Relaxed crystal structures

PrMo2Si2C (P4/mmm), relaxed in PBE:
{"group": "P4/mmm", "cell": {"a": 4.231, "c": 5.451}, "sites": [["Pr", "1a", 0, 0, 0], ["Mo", "2e", 0, 0.5, 0.5], ["Si", "2h", 0.5, 0.5, 0.223], ["C", "1b", 0, 0, 0.5]]}

TiMoC2 (R-3m), relaxed in PBE:
{"group": "R-3m", "cell": {"a": 3.057, "c": 15.143}, "sites": [["Ti", "3a", 0, 0, 0], ["Mo", "3b", 0, 0, 0.5], ["C", "6c", 0, 0, 0.2511]]}

Ti2Mo2AlC3 (P63/mmc), relaxed in PBE:
{"group": "P6_3/mmc", "cell": {"a": 3.021, "c": 23.656}, "sites": [["Ti", "4f", "1/3", "2/3", 0.0533], ["Mo", "4e", 0, 0, 0.158], ["Al", "2c", "1/3", "2/3", 0.25], ["C", "2a", 0, 0, 0], ["C", "4f", "2/3", "1/3", 0.1075]]}

TiMoBC (Cmcm), relaxed in PBE:
{"group": "Cmcm", "cell": {"a": 3.107, "b": 17.442, "c": 3.084}, "sites": [["Mo", "4c", 0, 0.0709, 0.25], ["Ti", "4c", 0, 0.3087, 0.25], ["B", "4c", 0, 0.4703, 0.25], ["C", "4c", 0, 0.1891, 0.25]]}

VMoBC (Cmcm), relaxed in PBE:
{"group": "Cmcm", "cell": {"a": 3.034, "b": 17.359, "c": 3.004}, "sites": [["Mo", "4c", 0, 0.0739, 0.25], ["V", "4c", 0, 0.3061, 0.25], ["B", "4c", 0, 0.4716, 0.25], ["C", "4c", 0, 0.1918, 0.25]]}

MoBe2C2 (P63/mmc), relaxed in PBE:
{"group": "P6_3/mmc", "cell": {"a": 3.002, "c": 10.4}, "sites": [["Mo", "2b", 0, 0, 0.25], ["C", "4f", "1/3", "2/3", 0.1164], ["Be", "4f", "1/3", "2/3", 0.5629]]}

MoBe2C2 (P63/mmc), relaxed in PBE:
{"group": "P6_3/mmc", "cell": {"a": 2.992, "c": 21.012}, "sites": [["Mo", "4f", "2/3", "1/3", 0.1837], ["C", "2a", 0, 0, 0], ["C", "4f", "1/3", "2/3", 0.1177], ["C", "2c", "1/3", "2/3", 0.25], ["Be", "4f", "1/3", "2/3", 0.0297], ["Be", "4e", 0, 0, 0.0915]]}

Ti3Mo2C5 (R-3m), relaxed in PBE:
{"group": "R-3m", "cell": {"a": 3.061, "c": 37.744}, "sites": [["Ti", "3a", 0, 0, 0], ["Ti", "6c", 0, 0, 0.2], ["Mo", "6c", 0, 0, 0.4003], ["C", "6c", 0, 0, 0.1004], ["C", "6c", 0, 0, 0.3004], ["C", "3b", 0, 0, 0.5]]}

MoBe2C2 (P-3m1), relaxed in PBE:
{"group": "P-3m1", "cell": {"a": 3.029, "c": 5.174}, "sites": [["Mo", "1a", 0, 0, 0], ["C", "2d", "1/3", "2/3", 0.27], ["Be", "2d", "1/3", "2/3", 0.6303]]}
